Relaxed structures from a DFT study of the B20 CoSi(001) / 7.8 F atoms per nm² / B20 CoSi(001) junction

They can include metastable forms and reference structures, such as a clean host or a free molecule. Learned potentials proposed many of the starting structures, and made any amorphous part.

The stack (Co80F6Si80), relaxed in r2SCAN under constraints:
166
Lattice="8.7648 0 0 0 8.7648 0 0 0 37" pbc="T T F"
Si 0.047 0.868 6.547
Si 4.429 0.868 6.547
Co 0.915 3.106 6.5
Co 5.297 3.106 6.5
Si 0.047 5.25 6.547
Si 4.429 5.25 6.547
Co 0.915 7.488 6.5
Co 5.297 7.488 6.5
Co 2.191 0.915 7.415
Co 6.574 0.915 7.415
Si 3.059 3.059 7.368
Si 7.441 3.059 7.368
Co 2.191 5.297 7.415
Co 6.574 5.297 7.415
Si 3.059 7.441 7.368
Si 7.441 7.441 7.368
Co 0 0 8.691
Co 4.382 0 8.691
Si 0.868 2.238 8.738
Si 5.25 2.238 8.738
Co 0 4.382 8.691
Co 4.382 4.382 8.691
Si 0.868 6.621 8.738
Si 5.25 6.621 8.738
Si 2.238 0.047 9.559
Si 6.621 0.047 9.559
Co 3.106 2.191 9.606
Co 7.488 2.191 9.606
Si 2.238 4.429 9.559
Si 6.621 4.429 9.559
Co 3.106 6.574 9.606
Co 7.488 6.574 9.606
Si 0.055 0.863 10.938
Si 4.431 0.86 10.944
Co 0.923 3.091 10.886
Co 5.292 3.097 10.889
Si 4.428 5.249 10.931
Si 0.05 5.252 10.917
Co 0.922 7.489 10.888
Co 5.29 7.485 10.892
Si 7.435 3.05 11.739
Si 7.433 7.441 11.748
Co 2.209 0.909 11.817
Co 6.573 0.908 11.792
Si 3.06 3.046 11.753
Co 2.192 5.307 11.778
Co 6.557 5.309 11.786
Si 3.06 7.445 11.77
Co 8.736 4.388 13.021
Si 0.874 2.207 13.12
Si 5.247 2.224 13.133
Co 4.342 4.372 13.07
Si 0.877 6.635 13.13
Co 4.37 8.759 13.108
Co 8.735 8.753 13.07
Si 5.247 6.623 13.164
Si 6.608 4.437 13.903
Si 2.208 4.468 13.898
Si 2.278 0.077 14.047
Si 6.613 0.091 13.981
Co 7.498 2.197 13.972
Co 3.111 6.604 14.019
Co 7.496 6.627 13.985
Co 3.152 2.135 14.083
Co 0.903 3.113 15.127
Co 5.289 3.119 15.207
Co 0.961 7.552 15.203
Si 0.019 5.229 15.322
Co 5.311 7.524 15.289
Si 0.09 0.895 15.422
Si 4.397 5.28 15.421
Si 4.456 0.881 15.566
Co 6.588 5.355 15.937
Si 3.054 3.282 16.035
Co 2.167 5.374 16.023
Co 6.595 0.962 16.142
Si 7.457 3.184 16.094
Si 7.457 7.579 16.155
Si 3.117 7.415 16.48
F 3.242 2.87 17.621
F 7.969 3.186 17.692
F 8.078 7.217 17.682
Co 4.828 8.538 17.709
F 1.444 0.944 17.822
F 6.054 5.146 17.843
F 1.44 5.05 17.864
Si 6.377 0.883 19.208
Si 1.995 0.897 19.362
Si 2.033 5.298 19.428
Co 2.892 7.469 19.371
Si 6.42 5.271 19.478
Co 7.279 7.483 19.473
Co 2.873 3.101 19.591
Co 7.263 3.073 19.56
Si 5.051 7.384 19.914
Si 5.062 2.962 20.149
Co 4.17 0.843 20.25
Si 0.67 2.937 20.237
Si 0.697 7.345 20.184
Co 8.547 0.817 20.391
Co 4.196 5.243 20.364
Co 8.555 5.226 20.433
Co 6.323 8.657 21.513
Si 2.853 2.147 21.619
Si 7.202 2.134 21.606
Co 1.974 4.329 21.6
Co 6.341 4.298 21.608
Si 2.87 6.58 21.579
Si 7.225 6.568 21.615
Co 1.977 8.688 21.576
Si 4.211 4.332 22.439
Si 4.218 8.7 22.38
Si 8.598 8.703 22.44
Co 0.724 2.085 22.513
Co 5.09 2.068 22.483
Si 8.601 4.32 22.472
Co 0.743 6.474 22.504
Co 5.114 6.474 22.5
Si 2.031 0.758 23.815
Si 6.402 0.755 23.803
Co 2.898 3 23.775
Co 7.269 2.991 23.777
Si 6.407 5.145 23.823
Si 2.036 5.15 23.823
Co 2.897 7.395 23.768
Co 7.269 7.393 23.772
Si 5.036 2.948 24.631
Si 0.652 2.951 24.641
Si 0.653 7.338 24.635
Si 5.03 7.341 24.631
Co 4.168 0.804 24.676
Co 8.546 0.803 24.68
Co 4.17 5.191 24.685
Co 8.55 5.192 24.687
Si 2.844 2.136 26.01
Si 7.227 2.136 26.01
Co 1.977 4.28 25.963
Co 6.359 4.28 25.963
Si 2.844 6.518 26.01
Si 7.227 6.518 26.01
Co 1.977 8.663 25.963
Co 6.359 8.663 25.963
Si 4.215 4.327 26.83
Si 8.598 4.327 26.83
Si 4.215 8.71 26.83
Si 8.598 8.71 26.83
Co 0.7 2.089 26.878
Co 5.083 2.089 26.878
Co 0.7 6.471 26.878
Co 5.083 6.471 26.878
Si 2.024 0.765 28.201
Si 6.406 0.765 28.201
Co 2.892 3.004 28.154
Co 7.274 3.004 28.154
Si 2.024 5.148 28.201
Si 6.406 5.148 28.201
Co 2.892 7.386 28.154
Co 7.274 7.386 28.154
Si 0.653 2.957 29.022
Si 5.036 2.957 29.022
Si 0.653 7.339 29.022
Si 5.036 7.339 29.022
Co 4.168 0.812 29.069
Co 8.55 0.812 29.069
Co 4.168 5.195 29.069
Co 8.55 5.195 29.069

The stack (Co80F6Si80, net moment 12.2 μB), relaxed in r2SCAN under constraints:
166
Lattice="8.7648 0 0 0 8.7648 0 0 0 37" pbc="T T F"
Si 0.047 0.868 6.547
Si 4.429 0.868 6.547
Co 0.915 3.106 6.5
Co 5.297 3.106 6.5
Si 0.047 5.25 6.547
Si 4.429 5.25 6.547
Co 0.915 7.488 6.5
Co 5.297 7.488 6.5
Co 2.191 0.915 7.415
Co 6.574 0.915 7.415
Si 3.059 3.059 7.368
Si 7.441 3.059 7.368
Co 2.191 5.297 7.415
Co 6.574 5.297 7.415
Si 3.059 7.441 7.368
Si 7.441 7.441 7.368
Co 0 0 8.691
Co 4.382 0 8.691
Si 0.868 2.238 8.738
Si 5.25 2.238 8.738
Co 0 4.382 8.691
Co 4.382 4.382 8.691
Si 0.868 6.621 8.738
Si 5.25 6.621 8.738
Si 2.238 0.047 9.559
Si 6.621 0.047 9.559
Co 3.106 2.191 9.606
Co 7.488 2.191 9.606
Si 2.238 4.429 9.559
Si 6.621 4.429 9.559
Co 3.106 6.574 9.606
Co 7.488 6.574 9.606
Si 0.05 0.873 10.946
Si 4.428 0.875 10.943
Co 0.919 3.113 10.9
Co 5.293 3.109 10.899
Si 0.048 5.255 10.944
Si 4.432 5.254 10.947
Co 0.91 7.492 10.898
Co 5.3 7.498 10.9
Co 2.194 0.924 11.823
Co 6.565 0.917 11.827
Si 3.057 3.057 11.764
Si 7.433 3.06 11.752
Co 2.184 5.3 11.828
Co 6.576 5.306 11.822
Si 3.049 7.441 11.754
Si 7.437 7.439 11.76
Co 8.719 0 13.088
Co 4.344 4.38 13.094
Co 8.725 4.374 13.079
Si 5.242 6.615 13.147
Co 4.341 8.759 13.076
Si 0.868 2.234 13.151
Si 5.248 2.241 13.159
Si 0.863 6.624 13.155
Si 2.222 0.07 13.989
Si 6.601 0.061 13.978
Co 3.131 2.199 13.999
Co 7.505 2.204 13.982
Si 2.227 4.451 13.987
Si 6.613 4.455 13.998
Co 3.114 6.591 13.985
Co 7.5 6.577 13.989
Co 0.885 3.131 15.215
Co 5.292 3.132 15.236
Co 0.876 7.513 15.238
Co 5.24 7.514 15.213
Si 0.018 0.898 15.488
Si 4.393 0.886 15.522
Si 0.014 5.248 15.487
Si 4.402 5.254 15.466
Co 2.188 0.992 16.069
Co 6.581 0.955 16.062
Co 2.196 5.372 16.063
Co 6.59 5.401 16.129
Si 7.42 7.57 16.126
Si 7.443 3.146 16.244
Si 3.051 3.18 16.234
Si 3.034 7.566 16.228
F 3.429 3.127 17.88
F 7.861 3.123 17.88
F 3.437 7.5 17.867
F 1.765 0.937 18.109
F 6.072 5.232 18.101
F 1.77 5.307 18.1
Si 2.159 5.376 19.743
Si 6.521 5.373 19.728
Si 6.544 0.949 19.836
Si 2.16 0.983 19.751
Co 7.374 3.148 19.884
Co 3 3.182 19.913
Co 3.019 7.562 19.911
Co 7.398 7.568 19.858
Si 0.796 3.063 20.512
Si 5.175 3.075 20.507
Si 0.816 7.449 20.465
Si 5.198 7.448 20.471
Co 4.32 0.94 20.747
Co 8.677 5.34 20.735
Co 8.715 0.92 20.763
Co 4.317 5.321 20.759
Co 2.082 0.01 21.992
Co 6.457 0 22.003
Si 2.974 2.26 21.992
Si 7.353 2.25 21.98
Co 2.071 4.397 21.977
Co 6.465 4.396 21.974
Si 2.976 6.643 21.986
Si 7.359 6.647 21.997
Si 8.72 0.038 22.831
Si 4.334 0.052 22.827
Si 4.335 4.425 22.823
Si 8.715 4.435 22.814
Co 0.855 2.185 22.893
Co 5.241 2.192 22.891
Co 0.859 6.572 22.887
Co 5.242 6.563 22.9
Co 7.397 3.111 24.144
Co 3.016 7.49 24.147
Si 2.147 0.868 24.222
Si 6.528 0.871 24.221
Co 3.005 3.115 24.154
Si 2.142 5.247 24.211
Si 6.532 5.247 24.22
Co 7.387 7.497 24.162
Si 0.769 3.065 25.03
Si 5.149 3.065 25.031
Si 0.768 7.445 25.031
Si 5.152 7.447 25.034
Co 4.287 0.918 25.08
Co 8.665 0.922 25.077
Co 4.28 5.306 25.074
Co 8.671 5.3 25.078
Co 2.094 0 26.371
Co 6.476 0 26.371
Si 2.961 2.238 26.418
Si 7.343 2.238 26.418
Co 2.094 4.382 26.371
Co 6.476 4.382 26.371
Si 2.961 6.621 26.418
Si 7.343 6.621 26.418
Si 4.332 0.047 27.238
Si 8.714 0.047 27.238
Si 4.332 4.429 27.238
Si 8.714 4.429 27.238
Co 0.817 2.191 27.285
Co 5.199 2.191 27.285
Co 0.817 6.573 27.285
Co 5.199 6.573 27.285
Si 2.141 0.867 28.609
Si 6.523 0.867 28.609
Co 3.008 3.106 28.562
Co 7.391 3.106 28.562
Si 2.141 5.25 28.609
Si 6.523 5.25 28.609
Co 3.008 7.488 28.562
Co 7.391 7.488 28.562
Si 0.77 3.059 29.429
Si 5.152 3.059 29.429
Si 0.77 7.441 29.429
Si 5.152 7.441 29.429
Co 4.285 0.915 29.476
Co 8.667 0.915 29.476
Co 4.285 5.297 29.476
Co 8.667 5.297 29.476

The stack (Co80F6Si80, net moment 11.4 μB), relaxed in r2SCAN under constraints:
166
Lattice="8.7648 0 0 0 8.7648 0 0 0 37" pbc="T T F"
Si 0.047 0.868 6.547
Si 4.429 0.868 6.547
Co 0.915 3.106 6.5
Co 5.297 3.106 6.5
Si 0.047 5.25 6.547
Si 4.429 5.25 6.547
Co 0.915 7.488 6.5
Co 5.297 7.488 6.5
Co 2.191 0.915 7.415
Co 6.574 0.915 7.415
Si 3.059 3.059 7.368
Si 7.441 3.059 7.368
Co 2.191 5.297 7.415
Co 6.574 5.297 7.415
Si 3.059 7.441 7.368
Si 7.441 7.441 7.368
Co 0 0 8.691
Co 4.382 0 8.691
Si 0.868 2.238 8.738
Si 5.25 2.238 8.738
Co 0 4.382 8.691
Co 4.382 4.382 8.691
Si 0.868 6.621 8.738
Si 5.25 6.621 8.738
Si 2.238 0.047 9.559
Si 6.621 0.047 9.559
Co 3.106 2.191 9.606
Co 7.488 2.191 9.606
Si 2.238 4.429 9.559
Si 6.621 4.429 9.559
Co 3.106 6.574 9.606
Co 7.488 6.574 9.606
Si 0.049 0.875 10.948
Si 4.433 0.876 10.945
Co 0.911 3.109 10.899
Co 5.301 3.111 10.901
Si 0.047 5.254 10.947
Si 4.432 5.255 10.942
Co 0.916 7.495 10.901
Co 5.295 7.493 10.894
Co 2.185 0.923 11.827
Co 6.579 0.925 11.824
Si 3.054 3.057 11.755
Si 7.438 3.059 11.763
Co 2.192 5.306 11.814
Co 6.571 5.301 11.821
Si 3.053 7.446 11.754
Si 7.436 7.442 11.753
Co 4.342 0.003 13.081
Co 4.343 4.379 13.082
Co 8.72 4.376 13.09
Si 5.243 6.621 13.134
Co 8.725 8.761 13.091
Si 0.865 2.241 13.164
Si 5.248 2.24 13.153
Si 0.867 6.616 13.157
Si 2.228 0.069 13.988
Si 6.6 0.071 13.984
Co 3.122 2.214 13.996
Co 7.503 2.201 14.007
Si 2.219 4.442 13.959
Si 6.61 4.46 14
Co 3.119 6.591 13.969
Co 7.503 6.576 13.981
Co 0.882 3.144 15.243
Co 5.286 3.136 15.224
Co 0.889 7.508 15.243
Co 5.24 7.504 15.199
Si 0.028 0.898 15.482
Si 4.402 0.873 15.459
Si 4.392 5.258 15.476
Si 8.76 5.259 15.542
Co 2.181 5.359 16.011
Co 2.201 0.99 16.067
Co 6.589 0.955 16.096
Co 6.57 5.404 16.134
Si 7.426 7.55 16.088
Si 3.051 3.203 16.237
Si 3.044 7.546 16.226
Si 7.428 3.17 16.251
F 3.472 3.087 17.872
F 7.785 3.107 17.901
F 3.44 7.478 17.865
F 1.768 0.928 18.102
F 6.103 0.91 18.126
F 6.069 5.272 18.143
Si 2.113 0.967 19.754
Si 6.496 0.97 19.768
Si 6.503 5.39 19.774
Co 2.962 3.209 19.876
Co 7.353 3.174 19.939
Si 2.128 5.363 19.917
Co 2.974 7.53 19.909
Co 7.361 7.553 19.989
Si 0.77 3.053 20.522
Si 5.147 3.053 20.544
Si 0.775 7.475 20.462
Si 5.154 7.454 20.529
Co 4.261 0.943 20.786
Co 8.659 0.929 20.766
Co 4.31 5.308 20.803
Co 8.664 5.329 20.755
Co 6.42 0.016 22.035
Si 2.935 2.264 22.012
Si 7.322 2.251 22.018
Co 2.049 4.389 22.023
Co 6.436 4.392 22.015
Si 2.953 6.641 22.019
Si 7.326 6.629 22.041
Co 2.042 8.763 22.001
Si 8.684 0.043 22.842
Si 8.682 4.42 22.843
Si 4.297 0.046 22.857
Co 0.822 2.179 22.909
Co 5.204 2.186 22.924
Si 4.308 4.423 22.868
Co 0.825 6.563 22.923
Co 5.211 6.57 22.926
Si 2.111 0.866 24.243
Co 2.976 3.105 24.189
Co 7.357 3.111 24.182
Si 6.494 5.243 24.246
Co 2.97 7.494 24.181
Co 7.368 7.488 24.183
Si 6.495 0.866 24.255
Si 2.116 5.244 24.251
Co 4.248 0.912 25.108
Co 8.637 0.913 25.106
Si 0.736 3.058 25.055
Si 5.115 3.058 25.063
Co 4.256 5.298 25.11
Co 8.632 5.302 25.103
Si 0.739 7.444 25.06
Si 5.115 7.444 25.062
Si 2.928 2.233 26.447
Si 7.311 2.233 26.447
Co 2.061 4.378 26.4
Co 6.443 4.378 26.4
Si 2.928 6.616 26.447
Si 7.311 6.616 26.447
Co 2.061 8.76 26.4
Co 6.443 8.76 26.4
Si 4.299 0.042 27.267
Si 8.681 0.042 27.267
Co 0.784 2.186 27.314
Co 5.167 2.186 27.314
Si 4.299 4.425 27.267
Si 8.681 4.425 27.267
Co 0.784 6.569 27.314
Co 5.167 6.569 27.314
Si 2.108 0.863 28.638
Si 6.49 0.863 28.638
Co 2.975 3.101 28.591
Co 7.358 3.101 28.591
Si 2.108 5.245 28.638
Si 6.49 5.245 28.638
Co 2.975 7.483 28.591
Co 7.358 7.483 28.591
Co 4.252 0.91 29.506
Co 8.634 0.91 29.506
Si 0.737 3.054 29.458
Si 5.119 3.054 29.458
Co 4.252 5.292 29.506
Co 8.634 5.292 29.506
Si 0.737 7.436 29.458
Si 5.119 7.436 29.458

The stack (Co84F6Si84, net moment 10.9 μB), relaxed in r2SCAN under constraints:
174
Lattice="8.7648 0 0 0 8.7648 0 0 0 37" pbc="T T F"
Si 0.047 0.868 6.547
Si 4.429 0.868 6.547
Co 0.915 3.106 6.5
Co 5.297 3.106 6.5
Si 0.047 5.25 6.547
Si 4.429 5.25 6.547
Co 0.915 7.488 6.5
Co 5.297 7.488 6.5
Co 2.191 0.915 7.415
Co 6.574 0.915 7.415
Si 3.059 3.059 7.368
Si 7.441 3.059 7.368
Co 2.191 5.297 7.415
Co 6.574 5.297 7.415
Si 3.059 7.441 7.368
Si 7.441 7.441 7.368
Co 0 0 8.691
Co 4.382 0 8.691
Si 0.868 2.238 8.738
Si 5.25 2.238 8.738
Co 0 4.382 8.691
Co 4.382 4.382 8.691
Si 0.868 6.621 8.738
Si 5.25 6.621 8.738
Si 2.238 0.047 9.559
Si 6.621 0.047 9.559
Co 3.106 2.191 9.606
Co 7.488 2.191 9.606
Si 2.238 4.429 9.559
Si 6.621 4.429 9.559
Co 3.106 6.574 9.606
Co 7.488 6.574 9.606
Si 0.049 0.876 10.94
Si 4.436 0.883 10.938
Co 0.917 3.108 10.901
Co 5.299 3.11 10.905
Si 0.046 5.246 10.943
Co 0.905 7.489 10.89
Co 5.303 7.501 10.896
Si 4.43 5.247 10.952
Si 3.05 7.442 11.734
Co 2.194 0.936 11.808
Co 6.564 0.929 11.849
Si 3.059 3.063 11.774
Si 7.438 3.056 11.768
Co 2.189 5.288 11.824
Co 6.578 5.295 11.83
Si 7.432 7.437 11.757
Co 4.356 4.378 13.116
Co 8.725 4.368 13.095
Si 0.843 6.606 13.112
Si 5.257 6.624 13.13
Co 4.355 8.76 13.058
Co 8.707 8.764 13.069
Si 0.864 2.238 13.169
Si 5.248 2.246 13.185
Si 2.213 0.05 13.908
Si 6.62 0.085 14.024
Co 3.129 2.188 14.011
Si 2.245 4.443 14.022
Si 6.627 4.435 14.022
Co 3.117 6.589 13.952
Co 7.487 6.563 13.989
Co 7.502 2.189 14.052
Co 0.854 7.496 15.16
Co 5.263 7.544 15.21
Co 5.314 3.131 15.298
Co 0.883 3.154 15.26
Si 4.445 5.351 15.394
Si 8.758 0.864 15.486
Si 0 5.269 15.514
Si 4.437 0.916 15.59
Co 2.159 0.933 16.016
Si 3.029 7.588 16.04
Co 2.213 5.444 16.161
Co 6.577 5.376 16.209
Si 7.418 7.499 16.162
Co 6.63 0.906 16.315
Si 2.965 3.015 16.298
Si 7.451 3.129 16.393
Co 4.395 4.332 17.355
Si 1.445 0.563 17.952
F 1.44 5.473 18.165
Si 6.551 4.575 18.342
F 0.418 8.153 18.326
Si 6.069 0.344 18.547
F 5.219 7.684 18.476
F 4.698 1.328 18.665
F 0.753 1.836 18.691
Co 7.307 2.396 18.661
Si 2.843 4.853 18.782
F 2.577 0.142 19.042
Co 4.751 3.297 19.495
Co 4.765 5.65 19.636
Co 6.996 4.51 20.625
Co 6.97 0.175 20.777
Si 7.816 6.767 20.794
Si 7.847 2.327 20.905
Co 2.679 4.441 20.901
Si 3.37 6.775 20.931
Co 2.596 0.123 21.053
Si 3.42 2.261 21.057
Si 0.435 4.581 21.387
Si 0.397 0.203 21.545
Si 4.832 0.195 21.569
Si 4.886 4.545 21.644
Co 5.67 2.347 21.814
Co 1.269 2.364 21.83
Co 1.258 6.702 21.804
Co 5.711 6.716 21.772
Si 7.018 1.038 23.042
Co 7.904 3.319 23.001
Si 7.052 5.418 23.013
Co 7.88 7.673 23.005
Si 2.612 1.037 23.13
Co 3.52 3.288 23.103
Si 2.631 5.411 23.071
Co 3.511 7.647 23.073
Si 5.665 3.24 23.907
Si 1.25 3.264 23.903
Co 4.777 5.493 23.944
Si 1.249 7.627 23.894
Si 5.651 7.634 23.888
Co 0.362 1.107 23.959
Co 4.764 1.102 23.963
Co 0.368 5.499 23.952
Co 2.576 0.175 25.248
Co 6.972 0.183 25.222
Co 2.583 4.573 25.243
Co 6.975 4.568 25.216
Si 3.452 2.419 25.297
Si 7.832 2.429 25.274
Si 3.45 6.797 25.285
Si 7.828 6.809 25.275
Si 0.437 0.23 26.097
Si 4.83 0.23 26.094
Co 1.303 2.377 26.149
Si 0.44 4.616 26.094
Si 4.831 4.616 26.09
Co 1.303 6.757 26.15
Co 5.695 6.76 26.146
Co 5.699 2.379 26.152
Co 3.499 3.293 27.436
Co 7.882 3.293 27.436
Co 3.499 7.676 27.436
Co 7.882 7.676 27.436
Si 2.632 1.055 27.483
Si 7.014 1.055 27.483
Si 2.632 5.437 27.483
Si 7.014 5.437 27.483
Si 1.261 3.246 28.303
Si 5.643 3.246 28.303
Si 1.261 7.629 28.303
Si 5.643 7.629 28.303
Co 0.393 1.102 28.35
Co 4.776 1.102 28.35
Co 0.393 5.484 28.35
Co 4.776 5.484 28.35
Co 2.585 0.187 29.627
Co 6.967 0.187 29.627
Co 2.585 4.57 29.627
Co 6.967 4.57 29.627
Si 3.452 2.426 29.674
Si 7.835 2.426 29.674
Si 3.452 6.808 29.674
Si 7.835 6.808 29.674
Si 0.441 0.235 30.494
Si 4.823 0.235 30.494
Co 1.308 2.379 30.542
Co 5.69 2.379 30.542
Si 0.441 4.617 30.494
Si 4.823 4.617 30.494
Co 1.308 6.761 30.542
Co 5.69 6.761 30.542

One of the parted halves (Co44F6Si44), relaxed in r2SCAN with the first 32 atoms held:
94
Lattice="8.7648 0 0 0 8.7648 0 0 0 37" pbc="T T F"
Si 0.047 0.868 6.547
Si 4.429 0.868 6.547
Co 0.915 3.106 6.5
Co 5.297 3.106 6.5
Si 0.047 5.25 6.547
Si 4.429 5.25 6.547
Co 0.915 7.488 6.5
Co 5.297 7.488 6.5
Co 2.191 0.915 7.415
Co 6.574 0.915 7.415
Si 3.059 3.059 7.368
Si 7.441 3.059 7.368
Co 2.191 5.297 7.415
Co 6.574 5.297 7.415
Si 3.059 7.441 7.368
Si 7.441 7.441 7.368
Co 0 0 8.691
Co 4.382 0 8.691
Si 0.868 2.238 8.738
Si 5.25 2.238 8.738
Co 0 4.382 8.691
Co 4.382 4.382 8.691
Si 0.868 6.621 8.738
Si 5.25 6.621 8.738
Si 2.238 0.047 9.559
Si 6.621 0.047 9.559
Co 3.106 2.191 9.606
Co 7.488 2.191 9.606
Si 2.238 4.429 9.559
Si 6.621 4.429 9.559
Co 3.106 6.574 9.606
Co 7.488 6.574 9.606
Si 0.044 0.861 10.938
Si 4.428 0.864 10.935
Co 0.915 3.1 10.884
Co 5.295 3.101 10.886
Si 0.051 5.246 10.934
Si 4.429 5.248 10.934
Co 0.909 7.482 10.889
Co 5.296 7.486 10.887
Si 7.442 3.054 11.743
Si 3.052 7.441 11.75
Co 2.187 0.915 11.793
Co 6.57 0.905 11.798
Si 3.052 3.057 11.754
Co 2.193 5.295 11.8
Co 6.571 5.295 11.789
Si 7.438 7.438 11.759
Co 4.35 0.005 13.076
Si 0.872 2.237 13.129
Si 5.232 2.222 13.117
Co 0.003 4.374 13.064
Co 4.364 4.377 13.075
Si 0.85 6.605 13.136
Si 5.254 6.629 13.121
Co 8.743 8.764 13.085
Si 6.644 4.412 13.916
Si 2.209 0.065 13.952
Si 6.628 0.059 13.984
Co 3.101 2.196 14.001
Co 7.494 2.18 13.955
Si 2.258 4.437 13.987
Co 7.491 6.548 13.999
Co 3.101 6.586 13.955
Co 0.914 3.123 15.241
Co 5.318 3.119 15.192
Co 0.86 7.48 15.237
Co 5.312 7.519 15.213
Si 4.462 5.31 15.315
Si 0.035 0.941 15.422
Si 4.412 0.936 15.421
Si 0.084 5.23 15.466
Si 7.458 3.101 16.103
Co 6.614 5.192 16.098
Si 2.925 7.498 16.052
Co 2.185 0.985 16.172
Co 6.543 1.018 16.152
Co 2.287 5.327 16.203
Si 7.448 7.336 16.205
Si 2.972 3.073 16.282
Co 4.435 4.398 17.273
Co 8.564 0.026 17.402
Co 4.234 8.563 17.4
Co 5.692 6.582 17.64
Si 3.54 6.359 18.073
Si 6.42 8.61 18.078
Si 2.459 0.678 18.343
F 5.497 3.651 18.927
F 1.155 8.558 18.914
F 7.841 4.558 19.131
Si 6.337 5.08 19.093
F 2.515 1.775 19.487
F 2.748 6.29 19.455
F 6.022 5.444 20.603

One of the parted halves (Co44F5Si44), relaxed in r2SCAN with the first 32 atoms held:
93
Lattice="8.7648 0 0 0 8.7648 0 0 0 37" pbc="T T F"
Si 0.047 0.868 6.547
Si 4.429 0.868 6.547
Co 0.915 3.106 6.5
Co 5.297 3.106 6.5
Si 0.047 5.25 6.547
Si 4.429 5.25 6.547
Co 0.915 7.488 6.5
Co 5.297 7.488 6.5
Co 2.191 0.915 7.415
Co 6.574 0.915 7.415
Si 3.059 3.059 7.368
Si 7.441 3.059 7.368
Co 2.191 5.297 7.415
Co 6.574 5.297 7.415
Si 3.059 7.441 7.368
Si 7.441 7.441 7.368
Co 0 0 8.691
Co 4.382 0 8.691
Si 0.868 2.238 8.738
Si 5.25 2.238 8.738
Co 0 4.382 8.691
Co 4.382 4.382 8.691
Si 0.868 6.621 8.738
Si 5.25 6.621 8.738
Si 2.238 0.047 9.559
Si 6.621 0.047 9.559
Co 3.106 2.191 9.606
Co 7.488 2.191 9.606
Si 2.238 4.429 9.559
Si 6.621 4.429 9.559
Co 3.106 6.574 9.606
Co 7.488 6.574 9.606
Si 0.044 0.861 10.937
Si 4.428 0.863 10.935
Co 0.916 3.101 10.883
Co 5.294 3.101 10.885
Si 0.051 5.246 10.934
Si 4.429 5.248 10.934
Co 0.908 7.482 10.89
Co 5.295 7.486 10.888
Si 7.44 3.055 11.74
Co 2.188 0.915 11.79
Co 6.569 0.903 11.797
Si 3.053 3.058 11.754
Co 2.192 5.296 11.801
Co 6.571 5.297 11.792
Si 3.052 7.442 11.751
Si 7.439 7.436 11.761
Co 4.354 0.006 13.077
Co 8.742 0.001 13.082
Si 0.873 2.237 13.123
Si 5.232 2.225 13.116
Co 0.002 4.372 13.062
Co 4.364 4.38 13.074
Si 0.846 6.605 13.137
Si 5.254 6.63 13.122
Co 7.491 2.178 13.948
Si 6.649 4.415 13.925
Si 2.211 0.067 13.951
Si 6.625 0.056 13.981
Co 3.102 2.198 14
Si 2.256 4.44 13.987
Co 7.488 6.547 14.009
Co 3.099 6.589 13.958
Co 0.91 3.12 15.232
Co 5.323 3.125 15.192
Co 0.86 7.487 15.233
Co 5.315 7.511 15.224
Si 4.47 5.311 15.299
Si 0.036 0.937 15.409
Si 4.411 0.939 15.423
Si 0.094 5.239 15.46
Co 6.542 1.027 16.147
Si 7.476 3.09 16.093
Si 2.927 7.507 16.058
Co 2.182 0.99 16.171
Co 6.644 5.172 16.156
Co 2.277 5.343 16.2
Si 7.434 7.361 16.206
Si 2.953 3.077 16.284
Co 4.389 4.428 17.245
Co 8.562 0.043 17.4
Co 4.225 8.579 17.414
Co 5.697 6.664 17.68
Si 3.536 6.362 18.095
Si 6.425 8.685 18.096
Si 2.451 0.698 18.343
Si 6.595 4.868 18.415
F 5.639 3.621 18.896
F 1.147 8.579 18.917
F 7.891 4.606 19.288
F 2.491 1.8 19.488
F 2.72 6.324 19.468

One of the parted halves (Co40FSi40), relaxed in r2SCAN with the first 32 atoms held:
81
Lattice="8.7648 0 0 0 8.7648 0 0 0 37" pbc="T T F"
Co 3.499 3.293 27.436
Co 7.882 3.293 27.436
Co 3.499 7.676 27.436
Co 7.882 7.676 27.436
Si 2.632 1.055 27.483
Si 7.014 1.055 27.483
Si 2.632 5.437 27.483
Si 7.014 5.437 27.483
Si 1.261 3.246 28.303
Si 5.643 3.246 28.303
Si 1.261 7.629 28.303
Si 5.643 7.629 28.303
Co 0.393 1.102 28.35
Co 4.776 1.102 28.35
Co 0.393 5.484 28.35
Co 4.776 5.484 28.35
Co 2.585 0.187 29.627
Co 6.967 0.187 29.627
Co 2.585 4.57 29.627
Co 6.967 4.57 29.627
Si 3.452 2.426 29.674
Si 7.835 2.426 29.674
Si 3.452 6.808 29.674
Si 7.835 6.808 29.674
Si 0.441 0.235 30.494
Si 4.823 0.235 30.494
Co 1.308 2.379 30.542
Co 5.69 2.379 30.542
Si 0.441 4.617 30.494
Si 4.823 4.617 30.494
Co 1.308 6.761 30.542
Co 5.69 6.761 30.542
F 3.699 2.528 19.224
Si 3.422 2.284 20.81
Co 2.593 0.107 21.033
Co 6.993 0.151 21.007
Si 7.818 2.336 20.973
Co 6.991 4.534 21.003
Si 3.414 6.702 20.999
Si 7.796 6.716 20.975
Co 2.597 4.561 21.059
Si 0.419 0.22 21.571
Si 4.794 0.235 21.569
Si 0.419 4.587 21.563
Si 4.816 4.601 21.605
Co 1.299 2.358 21.78
Co 5.66 2.358 21.808
Co 1.242 6.755 21.807
Co 5.644 6.759 21.799
Co 3.517 3.255 23.039
Si 2.627 1.042 23.093
Si 7.011 1.049 23.096
Co 7.893 3.279 23.084
Si 2.62 5.427 23.107
Si 7.006 5.43 23.094
Co 3.507 7.658 23.094
Co 7.886 7.662 23.088
Si 1.272 3.251 23.889
Si 5.642 3.255 23.901
Si 1.258 7.639 23.91
Si 5.644 7.638 23.909
Co 0.381 1.106 23.966
Co 4.758 1.109 23.96
Co 0.376 5.486 23.962
Co 4.764 5.486 23.963
Co 2.584 4.569 25.249
Co 2.585 0.191 25.253
Co 6.964 0.193 25.252
Si 3.45 2.43 25.285
Si 7.833 2.427 25.292
Co 6.967 4.574 25.252
Si 3.45 6.806 25.297
Si 7.831 6.808 25.295
Si 0.44 0.24 26.107
Si 4.821 0.241 26.106
Co 1.309 2.384 26.149
Si 0.441 4.619 26.105
Si 4.823 4.62 26.105
Co 5.689 2.385 26.152
Co 1.305 6.766 26.154
Co 5.688 6.766 26.155
